Relaxed structures: Pa-3 PdAs2(100) on I-42m Ag2ZnSnS4(110)

4 cells of PdAs2(100) on 3 of Ag2ZnSnS4(110), with [001] along [001]; the film is strained by +1.1% and −3.8% in the plane and +1.3% along its normal. The learned potential PET-MAD placed the film on the substrate, for up to three pairs of terminations. DFT then relaxed up to 6 Å on each side of the interface, with the rest of the substrate held and the rest of the film rigid, and the same atoms of each slab alone.

The interface (36 Ag, 64 As, 32 Pd, 72 S, 18 Sn and 18 Zn atoms), relaxed in r2SCAN+rVV10:
240
Lattice="-10.2614 6.5093 0 -1.0629 -13.0185 0 0 0 50.4" pbc="T T F"
S -3.169 -7.412 7.499
S -6.235 -0.902 7.499
S -9.301 5.607 7.499
Ag -8.213 -7.285 8.358
Ag -1.017 -7.285 8.358
Ag -4.084 -0.776 8.358
S -1.19 -10.62 9.349
S -4.257 -4.11 9.349
S -7.323 2.399 9.349
Sn -11.202 -6.532 9.488
Sn -4.007 -6.532 9.488
Sn -7.073 -0.023 9.488
S -6.284 -7.493 9.68
S -9.35 -0.983 9.68
S -2.155 -0.983 9.68
Zn -9.543 -3.219 10.118
Zn -2.348 -3.219 10.118
Zn -5.414 3.29 10.118
Ag -2.4 -9.751 11.376
Ag -5.467 -3.241 11.376
Ag -8.533 3.268 11.376
Ag -7.796 -6.585 11.546
Ag -0.6 -6.585 11.546
Ag -3.667 -0.076 11.546
S -4.935 -10.538 11.568
S -3.01 -7.283 11.604
S -8.001 -4.029 11.568
S -0.806 -4.029 11.568
S -6.076 -0.774 11.604
S -9.142 5.736 11.604
S -1.238 -10.683 13.495
S -6.317 -7.346 13.495
Zn -4.129 -6.509 13.495
S -4.304 -4.174 13.495
Sn -9.26 -3.255 13.495
Sn -2.064 -3.255 13.495
S -9.383 -0.837 13.495
S -2.188 -0.837 13.495
Zn -7.195 0 13.495
Zn 0 0 13.495
S -7.37 2.336 13.495
Sn -5.131 3.255 13.495
Ag -2.596 -9.764 15.422
S -2.948 -7.258 15.373
Ag -7.727 -6.509 15.422
Ag -0.531 -6.509 15.422
Ag -5.662 -3.255 15.422
S -6.014 -0.749 15.373
Ag -3.598 0 15.422
Ag -8.728 3.255 15.422
S -9.08 5.76 15.373
S -8.079 -4.004 15.47
S -0.883 -4.004 15.47
S -3.95 2.505 15.47
S -1.186 -10.601 17.349
S -6.369 -7.428 17.349
Sn -4.129 -6.509 17.349
S -4.252 -4.092 17.349
Zn -9.26 -3.255 17.349
Zn -2.064 -3.255 17.349
S -9.435 -0.919 17.349
S -2.239 -0.919 17.349
Sn -7.195 0 17.349
Sn 0 0 17.349
S -7.318 2.418 17.349
Zn -5.131 3.255 17.349
S -8.079 -4.004 19.228
S -0.883 -4.004 19.228
S -3.95 2.505 19.228
Ag -2.596 -9.764 19.276
S -2.948 -7.258 19.325
Ag -7.727 -6.509 19.276
Ag -0.531 -6.509 19.276
Ag -5.662 -3.255 19.276
S -6.014 -0.749 19.325
Ag -3.598 0 19.276
Ag -8.728 3.255 19.276
S -9.08 5.76 19.325
S -1.238 -10.683 21.203
S -6.317 -7.346 21.203
Zn -4.129 -6.509 21.203
S -4.304 -4.174 21.203
Sn -9.26 -3.255 21.203
Sn -2.064 -3.255 21.203
S -9.383 -0.837 21.203
S -2.188 -0.837 21.203
Zn -7.195 0 21.203
Zn 0 0 21.203
S -7.37 2.336 21.203
Sn -5.131 3.255 21.203
Ag -2.596 -9.764 23.13
S -2.948 -7.258 23.082
Ag -7.727 -6.509 23.13
Ag -0.531 -6.509 23.13
Ag -5.662 -3.255 23.13
S -6.014 -0.749 23.082
Ag -3.598 0 23.13
Ag -8.728 3.255 23.13
S -9.08 5.76 23.082
S -8.079 -4.004 23.179
S -0.883 -4.004 23.179
S -3.95 2.505 23.179
S -1.186 -10.601 25.058
S -6.369 -7.428 25.058
Sn -4.129 -6.509 25.058
S -4.252 -4.092 25.058
Zn -9.26 -3.255 25.058
Zn -2.064 -3.255 25.058
S -9.435 -0.919 25.058
S -2.239 -0.919 25.058
Sn -7.195 0 25.058
Sn 0 0 25.058
S -7.318 2.418 25.058
Zn -5.131 3.255 25.058
S -8.086 -4.128 26.818
S -0.792 -4.087 26.809
S -5.841 -0.768 26.944
S -3.936 2.426 26.859
Ag -2.597 -9.745 27.009
Ag -5.729 -3.291 27.01
S -3.041 -7.212 27.126
Ag -7.662 -6.626 27.123
S -9.109 5.678 27.058
Ag -10.742 -0.127 27.154
Ag -8.588 3.114 27.208
Ag -3.293 -0.076 27.288
Zn -4.652 -6.368 28.552
Zn -0.239 0.031 28.673
Sn -6.136 -9.753 28.838
Sn -2.038 -3.393 28.765
Zn -7.165 -0.311 28.777
S -1.233 -10.716 28.935
Sn -9.164 -3.442 28.898
S -4.357 -4.125 28.974
S -9.315 -1.03 29.023
S -7.199 2.03 29.064
S -6.545 -7.39 29.239
S -2.138 -1.031 29.352
Ag -6.031 -2.573 30.101
S -0.985 -4.982 30.294
S -4.297 -10.19 30.363
S -7.911 -4.601 30.526
Ag -9.024 2.404 30.84
Ag -1.915 -9.323 30.962
As -10.311 -6.598 32.202
As -7.038 -1.582 32.202
As -5.322 -4.688 32.266
As -10.522 -1.401 32.307
As -2.344 0.273 32.322
As -2.035 -4.974 32.407
As -7.443 3.595 32.413
As -5.187 -9.873 32.463
Pd -7.603 -3.979 32.979
Pd -8.681 0.101 33.034
Pd -1.51 -11.347 33.113
Pd -6.659 -7.99 33.054
Pd -2.499 -7.291 33.089
Pd -3.542 -3.173 33.094
Pd -4.565 0.859 33.177
Pd -9.68 4.172 33.152
As -8.333 -6.277 33.62
As -3.114 -9.572 33.703
As -4.797 -6.532 33.678
As -9.913 -3.293 33.683
As -1.716 -1.618 33.656
As -5.155 -1.443 33.699
As -6.866 1.603 33.694
As -10.266 1.845 33.711
As -1.154 -12.33 35.35
As -6.316 -9.06 35.345
As -6.657 -3.916 35.269
As -8.332 -0.945 35.31
As -1.495 -7.19 35.358
As -3.202 -4.184 35.364
As -3.521 0.949 35.392
As -8.644 4.226 35.376
Pd -9.128 -6.486 36.043
Pd -5.051 -5.692 36.043
Pd -0.918 -4.884 36.048
Pd -6.053 -1.631 36.037
Pd -4.028 -9.749 36.054
Pd -10.154 -2.45 36.062
Pd -1.928 -0.828 36.06
Pd -7.075 2.423 36.07
As -8.534 -4.2 36.745
As -1.719 -10.463 36.764
As -3.43 -7.455 36.76
As -6.856 -7.208 36.765
As -0.323 -2.596 36.764
As -3.759 -2.327 36.772
As -5.461 0.653 36.772
As -8.887 0.897 36.753
As -4.989 -9.916 38.365
As -10.12 -6.661 38.365
As -1.893 -5.034 38.365
As -5.314 -4.755 38.365
As -7.023 -1.78 38.365
As -10.444 -1.501 38.365
As -2.217 0.127 38.365
As -7.347 3.381 38.365
Pd -1.455 -11.396 39.083
Pd -6.586 -8.142 39.083
Pd -2.469 -7.322 39.081
Pd -7.599 -4.068 39.081
Pd -3.489 -3.26 39.083
Pd -8.62 -0.005 39.083
Pd -4.503 0.814 39.081
Pd -9.633 4.069 39.081
As -3.063 -9.619 39.786
As -4.764 -6.625 39.786
As -8.194 -6.365 39.786
As -9.894 -3.37 39.786
As -1.667 -1.743 39.786
As -5.097 -1.483 39.786
As -6.798 1.512 39.786
As -10.228 1.772 39.786
As -1.229 -12.245 41.513
As -6.359 -8.99 41.513
As -1.606 -7.16 41.512
As -3.263 -4.108 41.513
As -6.737 -3.906 41.512
As -8.393 -0.853 41.513
As -3.64 0.976 41.512
As -8.771 4.231 41.512
Pd -4.037 -9.714 42.038
Pd -9.167 -6.46 42.038
Pd -5.092 -5.698 42.038
Pd -0.94 -4.832 42.038
Pd -10.223 -2.443 42.038
Pd -6.07 -1.578 42.038
Pd -1.995 -0.816 42.038
Pd -7.126 2.439 42.038
As -1.821 -10.34 42.861
As -3.585 -7.437 42.854
As -6.952 -7.085 42.861
As -8.716 -4.183 42.854
As -0.488 -2.555 42.854
As -3.855 -2.203 42.861
As -5.619 0.699 42.854
As -8.986 1.051 42.861

The strained slab of Pa-3 PdAs2(100) alone (64 As and 32 Pd atoms), relaxed in r2SCAN+rVV10:
96
Lattice="-10.2614 6.5093 0 -1.0629 -13.0185 0 0 0 24" pbc="T T F"
As -5.226 -9.816 6.745
As -10.357 -6.562 6.745
As -2.13 -4.934 6.745
As -5.505 -4.583 6.742
As -7.26 -1.68 6.745
As -10.636 -1.328 6.742
As -2.409 0.299 6.742
As -7.539 3.554 6.742
Pd -1.592 -11.332 7.595
Pd -6.723 -8.078 7.595
Pd -2.583 -7.221 7.597
Pd -7.713 -3.967 7.597
Pd -3.626 -3.196 7.595
Pd -8.757 0.059 7.595
Pd -4.616 0.915 7.597
Pd -9.747 4.17 7.597
As -3.236 -9.552 8.088
As -4.894 -6.492 8.086
As -8.367 -6.297 8.088
As -10.025 -3.237 8.086
As -1.797 -1.61 8.086
As -5.27 -1.415 8.088
As -6.928 1.645 8.086
As -10.401 1.839 8.088
As -1.157 -12.331 9.773
As -6.288 -9.076 9.773
As -1.494 -7.188 9.773
As -3.191 -4.195 9.773
As -6.624 -3.934 9.773
As -8.322 -0.94 9.773
As -3.528 0.948 9.773
As -8.658 4.203 9.773
Pd -4.008 -9.757 10.483
Pd -9.138 -6.502 10.483
Pd -5.037 -5.706 10.481
Pd -0.911 -4.875 10.483
Pd -10.167 -2.452 10.481
Pd -6.042 -1.62 10.483
Pd -1.94 -0.824 10.481
Pd -7.071 2.431 10.481
As -1.723 -10.465 11.185
As -3.421 -7.473 11.188
As -6.854 -7.21 11.185
As -8.552 -4.218 11.188
As -0.324 -2.591 11.188
As -3.757 -2.328 11.185
As -5.455 0.664 11.188
As -8.888 0.927 11.185
As -4.993 -9.909 12.802
As -10.124 -6.654 12.802
As -1.897 -5.027 12.802
As -5.317 -4.748 12.802
As -7.027 -1.773 12.802
As -10.448 -1.494 12.802
As -2.221 0.134 12.802
As -7.351 3.388 12.802
Pd -1.459 -11.39 13.52
Pd -6.59 -8.135 13.52
Pd -2.473 -7.315 13.518
Pd -7.603 -4.061 13.518
Pd -3.493 -3.253 13.52
Pd -8.624 0.002 13.52
Pd -4.507 0.821 13.518
Pd -9.637 4.076 13.518
As -3.067 -9.612 14.223
As -4.768 -6.618 14.223
As -8.198 -6.358 14.223
As -9.898 -3.363 14.223
As -1.671 -1.736 14.223
As -5.101 -1.476 14.223
As -6.801 1.519 14.223
As -10.232 1.779 14.223
As -1.232 -12.238 15.95
As -6.363 -8.983 15.95
As -1.61 -7.154 15.949
As -3.266 -4.101 15.95
As -6.741 -3.899 15.949
As -8.397 -0.847 15.95
As -3.644 0.983 15.949
As -8.775 4.238 15.949
Pd -4.04 -9.708 16.476
Pd -9.171 -6.453 16.476
Pd -5.096 -5.691 16.475
Pd -0.944 -4.826 16.476
Pd -10.226 -2.436 16.475
Pd -6.074 -1.571 16.476
Pd -1.999 -0.809 16.475
Pd -7.13 2.446 16.475
As -1.825 -10.333 17.298
As -3.589 -7.43 17.291
As -6.956 -7.078 17.298
As -8.72 -4.176 17.291
As -0.492 -2.548 17.291
As -3.859 -2.196 17.298
As -5.623 0.706 17.291
As -8.989 1.058 17.298
